Relaxed structures: amorphous Si68H20N12 at 2.412 g/cm³

A learned potential made each cell by melting and quenching, and DFT then relaxed it at 0 K.

A cell of the glass, at a fixed density (H24N14Si80), relaxed in r2SCAN+rVV10:
118
Lattice="11.9312 0 0 0 11.9312 0 0 0 11.9312" pbc="T T T"
Si 11.04 6.304 0.139
Si 0.534 8.303 0.175
Si 6.754 9.74 0.391
H 5.994 8.445 0.491
Si 3.631 4.618 0.613
Si 4.67 1.382 0.769
Si 8.452 1.183 0.912
N 7.776 2.836 0.896
Si 10.839 9.884 0.982
Si 8.757 8.872 1.079
H 9.893 1.271 1.214
Si 1.79 3.355 1.34
Si 3.783 10.045 1.272
Si 1.819 11.344 1.529
Si 5.603 5.296 1.639
H 2.374 6.17 1.559
Si 9.049 4.125 1.735
Si 5.897 11.518 1.693
Si 6.149 2.947 1.759
Si 1.522 7.313 2.032
N 7.602 0.282 2.053
Si 2.782 1.409 2.142
Si 11.387 6.307 2.46
Si 4.324 8.149 2.474
Si 11.864 10.918 2.833
Si 0.435 4.286 3.025
Si 8.232 8.106 3.195
Si 10.462 3.032 3.278
Si 6.993 6.098 3.286
Si 8.337 0.082 3.585
Si 10.573 0.75 3.728
H 3.63 10.901 3.678
Si 2.437 8.332 3.902
Si 6.057 9.012 3.866
Si 5.091 11.121 3.95
Si 6.471 2.375 4.028
H 8.16 10.599 4.002
Si 10.471 7.751 4.139
H 0.889 2.129 4.258
Si 2.364 1.949 4.375
H 2.943 3.325 4.5
Si 0.383 9.385 4.539
H 5.088 2.233 4.587
N 7.427 1.059 4.693
Si 7.447 4.352 4.662
Si 5.861 7.098 5.039
Si 1.232 4.989 5.114
H 10.096 10.699 5.061
H 10.882 0.783 5.192
Si 9.658 4.098 5.193
H 0.198 6.081 5.376
Si 2.805 6.635 5.426
N 4.492 6.256 5.691
H 8.431 9.071 5.72
Si 9.761 6.367 5.891
H 4.497 3.214 6.006
Si 9.314 10.159 6.173
Si 4.563 11.659 6.214
Si 7.796 1.02 6.392
Si 2.594 0.945 6.461
Si 7.607 7.023 6.529
Si 0.181 10.153 6.829
N 4.221 3.654 6.882
Si 7.145 4.787 6.914
N 8.289 11.357 6.907
Si 8.796 3.024 7.04
H 11.787 3.019 7.036
Si 4.909 5.222 7.04
Si 0.987 3.95 7.204
H 11.379 1.26 7.306
N 10.512 9.575 7.276
Si 0.624 0.403 7.626
Si 5.883 1.036 7.62
Si 2.117 7.094 7.608
Si 2.97 2.841 7.756
Si 4.004 10.031 7.762
Si 1.845 9.268 8.119
Si 10.149 5.941 8.153
Si 7.202 8.379 8.395
Si 7.747 10.671 8.429
Si 0.444 5.811 8.455
Si 3.928 6.325 8.837
H 8.437 1.321 8.912
Si 9.862 3.722 8.926
H 5.832 4.317 8.897
Si 5.452 2.9 9.003
Si 10.205 9.38 8.97
H 11.191 3.091 9.127
Si 4.996 8.354 9.103
N 6.447 11.807 9.063
N 3.755 2.74 9.352
Si 9.05 7.486 9.459
N 9.142 10.667 9.468
Si 4.625 11.39 9.562
H 11.501 9.581 9.651
H 10.527 0.94 9.883
Si 1.21 1.139 9.977
Si 7.434 1.065 9.97
N 6.545 2.469 10.332
Si 3.536 1.344 10.411
Si 1.747 9.499 10.431
N 9.193 3.567 10.538
H 6.029 6.252 10.5
Si 9.807 11.781 10.582
Si 0.843 5.338 10.659
Si 3.014 6.093 10.943
Si 4.036 9.613 10.925
H 6.851 10.016 10.867
Si 0.609 3.093 11.226
Si 7.578 3.604 11.178
N 8.354 0.513 11.281
Si 0.738 11.379 11.386
H 3.209 7.452 11.522
Si 6.852 5.74 11.642
H 4.345 3.62 11.683
Si 8.842 6.989 11.676
N 10.941 11.127 11.666
Si 10.408 3.885 11.78

A cell of the glass, at a fixed density (H22N14Si77), relaxed in r2SCAN+rVV10:
113
Lattice="11.7905 0 0 0 11.7905 0 0 0 11.7905" pbc="T T T"
H 5.342 10.018 0.129
H 3.712 3.388 0.243
H 5.513 0.72 0.283
N 7.377 3.376 0.29
Si 2.32 10.58 0.31
Si 8.752 0.405 0.508
Si 6.977 4.96 0.862
Si 1.912 5.38 0.946
Si 5.039 8.784 0.896
Si 10.934 0.955 0.961
Si 0.102 10.646 0.95
Si 3.083 2.385 1.131
N 3.649 5.55 1.202
N 8.366 5.971 1.167
H 6.227 7.96 1.174
H 7.883 9.045 1.322
Si 9.009 10.017 1.267
Si 7.673 2.206 1.535
H 10.254 4.564 1.541
H 8.108 6.842 1.631
H 1.996 8.274 1.61
Si 5.691 1.067 1.724
Si 0.865 7.316 1.668
Si 1.202 3.42 1.989
N 4.284 1.895 2.261
N 6.098 4.679 2.332
H 5.806 11.572 2.44
N 4.525 9.327 2.491
Si 3.102 10.353 2.548
Si 4.548 5.343 2.631
Si 9.887 3.942 2.836
Si 11.265 2.14 2.924
N 8.305 3.165 2.879
Si 10.75 9.864 2.899
H 7.518 10.511 2.959
H 1.992 9.542 3.134
H 4.781 6.695 3.164
H 9.218 0.232 3.473
Si 6.917 3.843 3.625
Si 11.355 7.71 3.588
H 6.769 8.551 3.593
N 3.767 4.256 3.742
Si 4.295 2.609 3.813
Si 2.078 4.77 3.933
Si 5.455 9.134 3.98
Si 8.025 11.35 4.085
N 5.955 2.563 4.33
Si 10.453 5.653 4.44
Si 2.448 6.959 4.504
Si 3.234 11.696 4.524
N 3.229 1.651 4.741
H 7.268 4.807 4.665
Si 10.651 1.48 5.029
H 8.848 8.521 4.953
Si 11.215 11.045 4.985
Si 6.714 1.156 5.097
H 5.453 6.29 5.319
Si 4.524 7.455 5.303
Si 5.277 11.082 5.411
H 7.616 6.703 5.516
Si 0.91 8.321 5.484
Si 1.545 10.592 5.724
Si 0.566 4.931 5.764
Si 8.383 9.651 5.816
Si 8.758 5.916 6.032
Si 0.418 2.66 6.22
Si 2.648 2.233 6.27
H 4.65 4.739 6.273
Si 8.664 1.723 6.351
Si 10.268 10.246 7.006
Si 8.392 3.907 7.182
Si 3.611 4.149 7.156
Si 3.502 7.537 7.367
Si 1.937 5.766 7.533
Si 11.572 8.297 7.633
Si 7.044 9.032 7.678
Si 5.35 10.614 7.7
H 6.452 1.635 7.856
Si 9.968 6.638 7.873
Si 1.621 10.834 8.082
Si 2.742 1.038 8.234
Si 9.929 0.518 8.298
Si 5.596 7.328 8.306
Si 11.487 2.384 8.363
Si 10.322 4.397 8.489
Si 3.494 9.523 8.572
Si 6.244 0.592 8.919
Si 6.836 4.047 8.896
N 1.316 5.88 9.189
Si 4.544 3.848 9.267
Si 11.598 11.104 9.586
Si 0.897 7.518 9.695
Si 8.243 9.428 9.718
Si 4.375 1.549 9.787
Si 8.716 7.159 9.764
Si 1.455 2.526 9.94
Si 6.718 6.108 9.862
Si 8.307 0.666 10.013
N 3.776 5.105 10.247
Si 2.051 4.825 10.361
H 0.456 0.285 10.519
Si 8.098 3.021 10.524
Si 2.864 8.745 10.664
H 7.121 9.576 10.703
Si 10.109 4.123 10.753
Si 10.375 9.671 11.099
Si 2.732 0.899 11.238
N 6.064 5.824 11.481
Si 4.386 6.095 11.533
Si 11.305 7.598 11.589
N 4.056 7.819 11.561
Si 11.762 2.836 11.734
Si 9.543 6.133 11.665

A cell of the glass, at a fixed density (H24N14Si80), relaxed in r2SCAN+rVV10:
118
Lattice="11.9312 0 0 0 11.9312 0 0 0 11.9312" pbc="T T T"
Si 9.364 3.111 0.166
Si 5.568 3.769 0.22
Si 3.582 2.483 0.364
N 1.935 6.173 0.463
H 2.497 3.461 0.58
Si 3.563 6.895 0.745
Si 2.224 10.973 0.677
Si 5.451 9.815 0.945
Si 6.032 0.2 1.104
Si 10.808 0.781 1.071
Si 0.154 3.273 1.1
N 10.519 3.996 1.126
Si 11.904 10.687 1.124
Si 8.89 8.341 1.492
Si 7.963 1.714 1.641
Si 10.649 5.65 1.619
Si 3.34 9.11 1.589
Si 3.746 0.57 1.71
N 0.168 1.721 1.822
Si 6.941 5.112 1.88
Si 0.957 6.297 1.938
H 1.053 4.071 1.973
H 9.812 9.412 1.978
N 9.386 0.765 2.068
H 0.78 7.783 2.124
H 3.796 3.557 2.281
H 5.801 7.753 2.284
Si 5.106 6.446 2.498
Si 8.846 6.459 2.867
H 8.071 10.66 2.969
Si 7.305 3.227 3.33
H 11.119 4.544 3.349
Si 9.248 11.507 3.327
Si 11.443 10.67 3.44
Si 0.583 1.762 3.491
Si 3.264 3.505 3.678
N 2.264 2.053 3.88
Si 2.866 8.812 3.91
Si 3.265 0.562 4.048
Si 2.103 5.477 3.958
H 6.571 8.38 4.016
N 0.249 0.205 4.15
H 6.767 0.511 4.185
H 5.313 10.503 4.293
H 8.958 0.375 4.548
Si 11.219 3.532 4.452
Si 3.932 6.813 4.478
Si 0.544 8.825 4.469
Si 5.418 3.318 4.752
Si 8.955 3.427 5.019
Si 9.255 7.117 5.049
Si 6.344 11.291 5.004
Si 7.349 8.509 5.269
N 7.589 10.212 5.516
Si 2.986 10.5 5.513
Si 0.589 5.014 5.676
Si 4.503 1.487 5.826
Si 11.459 7.15 5.81
Si 0.388 0.251 5.906
N 5.654 0.163 6.488
H 3.867 4.381 6.548
Si 6.278 4.538 6.544
Si 8.557 5.299 6.477
Si 5.155 6.56 6.479
Si 0.887 10.015 6.454
N 6.469 7.765 6.587
Si 2.158 1.587 6.82
Si 8.617 10.794 6.827
Si 10.254 0.523 6.904
Si 8.748 2.305 7.071
H 1.701 7.265 7.222
Si 4.452 10.946 7.343
Si 7.201 0.603 7.543
Si 1.536 3.792 7.46
H 5.059 2.143 7.566
Si 7.742 7.228 7.694
N 4.035 6.438 7.845
Si 11.567 8.386 7.851
H 3.171 8.931 8.029
Si 3.573 4.749 8.084
Si 9.322 8.989 8.135
Si 2.781 7.518 8.22
Si 9.605 4.295 8.38
Si 5.342 3.337 8.487
Si 2.906 0.303 8.652
H 5.379 8.044 8.745
H 0.421 11.272 8.687
Si 5.593 9.493 8.807
H 7.056 9.753 8.785
H 7.121 6.62 8.904
Si 11.019 11.866 8.997
Si 11.825 3.819 9.122
Si 10.878 6.395 9.502
Si 7.446 0.722 9.834
N 2.099 7.427 9.817
Si 0.965 8.767 9.895
Si 3.839 1.907 10.046
N 0.266 5.327 10.021
H 5.495 6.275 10.001
N 3.145 5.034 10.114
Si 9.843 10.162 10.099
Si 11.571 1.759 10.303
Si 6.71 2.936 10.293
Si 2.361 10.661 10.281
H 3.032 4.031 10.352
Si 8.408 4.465 10.416
Si 1.748 5.965 10.667
Si 4.583 10.161 10.719
Si 5.38 0.399 10.811
H 0.979 1.358 10.845
Si 4.629 5.618 11.006
Si 8.198 11.024 11.422
Si 11.291 9.011 11.529
N 10.431 1.786 11.626
H 0.709 3.365 11.674
Si 7.772 6.38 11.709
Si 10.102 6.981 11.737
Si 7.25 8.822 11.875

A cell of the glass, at a fixed density (H24N14Si81), relaxed in r2SCAN+rVV10:
119
Lattice="11.9763 0 0 0 11.9763 0 0 0 11.9763" pbc="T T T"
Si 11.485 7.379 0.057
H 8.17 6.121 0.195
N 7.603 2.563 0.294
Si 0.212 3.508 0.298
H 6.212 5.086 0.518
H 3.837 5.589 0.524
H 0.546 0.693 0.597
Si 4.836 4.523 0.618
N 6.279 8.729 0.646
N 10.363 10.626 0.559
H 7.575 3.5 0.695
Si 7.97 8.39 0.737
Si 8.931 1.594 0.773
H 2.533 7.277 0.826
N 8.197 6.729 1.003
Si 1.796 10.045 1.005
H 4.437 7.011 1.057
Si 11.565 9.504 1.07
Si 11.188 5.387 1.319
Si 5.258 11.922 1.349
N 8.311 0.186 1.528
Si 5.313 7.88 1.812
Si 9.284 10.8 1.877
N 9.77 2.442 2.006
H 2.232 5.309 2.024
N 8.53 9.253 2.131
Si 0.959 2.696 2.371
Si 9.558 4.106 2.397
N 7.846 4.417 2.406
Si 7.748 6.121 2.536
H 11.303 9.639 2.529
Si 7.069 0.747 2.641
Si 4.621 3.478 2.689
Si 2.557 8.614 2.654
N 4.268 8.885 2.712
Si 1.009 4.962 2.807
H 2.273 7.164 2.838
H 11.478 7.669 2.844
Si 2.219 11.539 2.783
N 6.252 6.891 2.944
Si 3.015 1.771 2.981
Si 4.345 10.611 3.033
Si 6.884 3.073 3.145
H 10.053 11.165 3.065
Si 10.906 2.105 3.308
N 8.893 6.8 3.672
Si 8.598 8.508 3.693
Si 11.469 8.367 4.157
Si 4.081 4.788 4.547
H 7.398 8.8 4.505
N 9.95 9.148 4.492
Si 5.64 6.563 4.574
Si 1.469 9.467 4.566
Si 9.964 3.917 4.709
Si 1.035 11.669 4.816
Si 7.464 11.674 4.795
Si 10.869 0.469 4.976
Si 1.805 4.919 4.991
Si 9.885 6.225 5.022
Si 5.365 10.679 5.108
N 11.425 7 5.204
Si 2.62 1.263 5.268
Si 7.73 3.357 5.251
Si 9.548 10.628 5.252
H 4.576 3.829 5.596
Si 4.885 8.423 5.756
Si 1.329 2.973 6.097
Si 6.913 5.34 6.148
Si 0.849 6.628 6.166
Si 2.554 8.249 6.16
Si 7.818 1.404 6.422
Si 4.262 0.174 6.544
Si 11.021 3.11 6.577
H 3.69 5.759 6.936
H 5.842 5.093 7.147
Si 8.814 6.228 7.067
Si 10.145 1.061 7.185
Si 9.845 10.656 7.547
Si 5.863 1.395 7.689
Si 5.69 9.245 7.762
H 7.552 3.494 8
Si 10.414 4.818 7.982
Si 2.037 9.2 8.161
Si 1.931 2.678 8.276
Si 3.853 5.222 8.318
Si 0.161 6.249 8.345
Si 3.812 10.673 8.292
Si 7.919 9.639 8.471
Si 4.275 2.946 8.625
Si 11.765 9.642 8.563
Si 0.018 1.441 8.871
Si 8.782 7.579 8.943
H 5.655 7.91 8.867
Si 1.712 4.783 9.147
Si 7.446 3.934 9.414
H 6.745 5.24 9.406
Si 4.666 6.926 9.646
Si 6.502 0.473 9.702
Si 10.992 7.749 9.719
Si 0.173 11.427 9.934
H 7.92 6.903 9.956
Si 9.635 4.215 10.053
Si 2.749 8.13 10.113
Si 7.919 10.815 10.431
Si 4.584 11.293 10.355
Si 10.907 2.408 10.706
H 5.468 6.549 10.836
Si 6.57 2.407 10.88
Si 4.273 2.977 11.004
H 9.746 5.359 11.004
H 3.152 9.278 10.997
Si 10.113 11.48 11.059
Si 2.039 4.481 11.347
N 9.912 1.18 11.429
H 8.695 8.779 11.498
Si 1.728 6.752 11.667
Si 1.554 11.947 11.734
Si 3.674 0.882 11.785
Si 6.08 10.286 11.849

A cell of the glass, at a fixed density (H22N14Si77), relaxed in r2SCAN+rVV10:
113
Lattice="11.7905 0 0 0 11.7905 0 0 0 11.7905" pbc="T T T"
Si 5.917 1.686 0.071
Si 3.56 6.128 0.057
Si 4.27 0.005 0.496
N 0.838 7.001 0.543
Si 7.829 0.528 0.629
Si 10.895 7.21 0.65
Si 8.015 4.21 0.825
Si 10.212 4.987 0.786
Si 1.659 3.14 1.077
Si 10.031 0.82 1.223
Si 5.328 3.499 1.292
Si 5.301 9.716 1.316
Si 10.669 10.406 1.266
Si 6.409 5.804 1.438
Si 1.165 10.187 1.627
N 3.332 6.631 1.738
Si 2.602 1.106 1.772
Si 1.707 7.134 2.029
H 10.748 7.675 2.049
H 10.673 4.8 2.209
Si 7.046 10.93 2.216
Si 7.848 7.748 2.339
H 5.488 0.58 2.45
N 1.567 11.684 2.438
N 1.628 8.77 2.59
Si 4.626 1.815 2.78
Si 9.084 9.703 2.765
H 11.636 2.071 2.857
Si 4.59 6.531 2.98
Si 8.122 3.232 3.051
Si 1.681 4.363 3.06
N 1.07 6.026 3.204
Si 9.233 1.191 3.435
H 3.134 4.268 3.373
Si 5.341 8.72 3.532
Si 0.437 2.654 4.086
Si 6.072 2.937 4.15
H 5.452 4.297 4.139
Si 9.089 7.014 4.122
Si 1.32 11.577 4.142
Si 1.543 9.207 4.26
Si 7.803 11.215 4.307
N 0.176 10.287 4.358
H 10.278 1.329 4.505
N 10.713 7.649 4.499
H 4.844 11.766 4.54
Si 8.984 4.76 4.646
Si 10.486 9.443 4.635
Si 0.383 6.68 4.676
N 2.588 10.508 4.667
Si 7.345 8.595 4.81
N 1.297 1.308 4.874
Si 4.271 10.431 4.904
H 3.614 2.424 5.192
Si 4.018 5.562 5.282
N 1.513 7.856 5.254
H 3.996 8.459 5.395
Si 11.031 4.029 5.475
N 0.436 5.321 5.731
Si 2.497 1.896 5.988
Si 3.05 7.507 6.009
Si 7.049 0.26 6.366
Si 6.451 2.527 6.39
Si 1.995 4.809 6.368
Si 7.729 4.5 6.621
H 10.508 6.618 6.725
N 4.39 10.345 6.653
N 1.76 3.173 6.826
Si 10.074 10.105 6.879
H 5.146 2.858 7.038
Si 5.8 5.783 6.961
H 8.363 0.405 7.081
N 3.012 0.885 7.25
Si 6.662 7.976 7.313
H 11.474 9.714 7.264
H 1.784 10.269 7.306
Si 10.393 2.933 7.41
Si 5.945 10.224 7.402
Si 3.064 10.978 7.54
H 2.15 5.501 7.685
Si 10.083 0.609 7.761
Si 8.789 8.519 8.092
Si 0.741 2.843 8.236
Si 10.337 6.766 8.182
Si 2.82 7.683 8.27
Si 9.198 4.655 8.506
H 5.242 1.277 8.567
Si 3.775 1.526 8.72
H 6.134 7.878 8.762
H 3.428 8.916 8.848
H 3.561 6.573 8.93
Si 0.602 7.787 8.99
Si 0.143 0.553 9.237
Si 5.647 4.895 9.257
Si 3.577 3.705 9.51
Si 8.763 1.592 9.564
Si 1.319 4.528 9.702
Si 5.661 10.519 9.703
Si 0.327 9.949 9.84
Si 3.507 11.347 9.923
Si 7.671 3.731 10.082
Si 8.355 9.292 10.24
Si 7.669 11.485 10.309
H 5.909 1.913 10.388
Si 1.555 6.664 10.792
Si 10.697 1.663 10.921
Si 5.652 6.512 11.055
Si 6.234 8.748 11.114
Si 10.386 9.139 11.207
H 2.999 8.762 11.286
Si 2.145 9.996 11.286
Si 11.74 3.64 11.407
Si 3.515 3.813 11.766

A cell of the glass, at a fixed density (H24N14Si80), relaxed in r2SCAN+rVV10:
118
Lattice="11.9312 0 0 0 11.9312 0 0 0 11.9312" pbc="T T T"
Si 8.858 6.785 0.032
Si 2.592 8.061 0.043
N 10.663 3.586 0.057
H 5.316 6.839 0.178
H 8.803 11.84 0.212
Si 6.191 4.114 0.27
H 9.876 10.106 0.382
H 10.647 0.969 0.466
Si 5.803 11.209 0.52
H 1.604 9.002 0.599
Si 8.867 9.04 0.574
H 0.01 10.312 0.704
Si 3.99 3.561 0.85
Si 1.887 4.633 0.882
H 6.501 5.44 0.856
H 3.044 7.058 1.051
Si 7.744 2.643 1.282
H 1.075 3.54 1.479
Si 9.806 3.769 1.552
Si 2.079 0.424 2.009
H 1.954 5.626 1.997
Si 9.377 5.957 2.126
Si 11.917 9.731 2.08
Si 11.37 7.464 2.313
N 3.531 9.307 2.431
H 3.246 1.225 2.475
Si 5.114 10.138 2.581
Si 8.339 9.071 2.904
N 5.149 7.028 2.972
Si 2.157 10.262 2.97
Si 4.304 3.461 3.119
Si 0.167 1.133 3.166
Si 3.563 7.759 3.256
Si 7.707 1.61 3.386
Si 11.039 3.209 3.45
Si 6.234 8.34 3.544
Si 10.806 11.183 3.526
Si 1.332 6.783 3.558
Si 5.449 5.455 3.723
Si 8.456 11.32 3.753
Si 7.847 5.257 3.897
Si 5.55 1.801 4.168
Si 10.121 8.175 4.183
Si 0.726 4.636 4.413
Si 8.943 3.264 4.524
Si 5.152 11.493 4.496
Si 2.546 3.21 4.592
H 3.665 8.169 4.703
Si 1.602 1.097 4.981
Si 2.894 11.079 5.037
H 10.222 0.993 5.33
N 8.086 6.081 5.414
Si 11.305 9.838 5.357
Si 9.843 6.258 5.46
Si 0.781 7.902 5.559
Si 7.244 11.326 5.831
H 0.35 4.766 5.863
Si 4.754 5.72 5.982
Si 6.253 8.397 5.983
N 0.716 1.087 6.475
Si 5.371 2.161 6.468
Si 3.702 3.766 6.494
Si 10.946 1.078 6.594
H 11.136 3.39 6.617
Si 2.191 9.532 6.628
Si 6.907 6.207 6.689
Si 2.831 7.118 6.687
Si 8.807 3.195 6.881
Si 7.458 1.366 7.247
N 10.614 2.762 7.256
Si 11.151 6.93 7.348
Si 7.915 9.379 7.309
Si 10.065 10.251 7.287
Si 4.438 8.834 7.425
N 10.296 0.018 7.776
Si 3.998 0.831 7.792
Si 1.646 1.133 7.963
H 8.443 8.063 8.004
Si 1.313 6.195 8.233
Si 2.316 4.105 8.272
Si 7.856 4.808 8.355
H 6.367 6.89 8.456
N 1.227 2.746 8.563
Si 1.201 10.07 8.676
Si 11.476 2.98 8.837
Si 11.151 8.816 8.755
Si 4.647 10.732 8.765
N 0.895 11.79 8.894
Si 4.969 7.15 8.989
Si 9.915 5.757 9.052
Si 6.936 10.408 9.144
Si 11.139 0.116 9.293
N 11.088 4.477 9.439
Si 7.177 0.743 9.531
Si 5.138 1.844 9.606
Si 4.055 5.091 9.552
Si 6.124 3.994 9.816
H 2.096 9.596 9.77
N 10.941 1.722 9.878
H 10.634 11.099 10.303
H 2.528 2.864 10.477
Si 1.323 6.783 10.531
N 10.182 6.295 10.853
Si 11.22 7.919 10.928
H 3.618 5.374 10.955
Si 3.999 10.607 11.048
Si 11.275 4.882 11.096
Si 5.363 7.951 11.133
Si 3.47 1.967 11.198
H 7.641 6.455 11.17
H 0.899 11.751 11.247
Si 6.988 9.552 11.303
N 3.936 8.917 11.398
N 0.95 5.308 11.5
Si 11.254 2.022 11.562
Si 2.28 0.047 11.707
H 0.777 2.074 11.772
Si 7.616 0.757 11.86
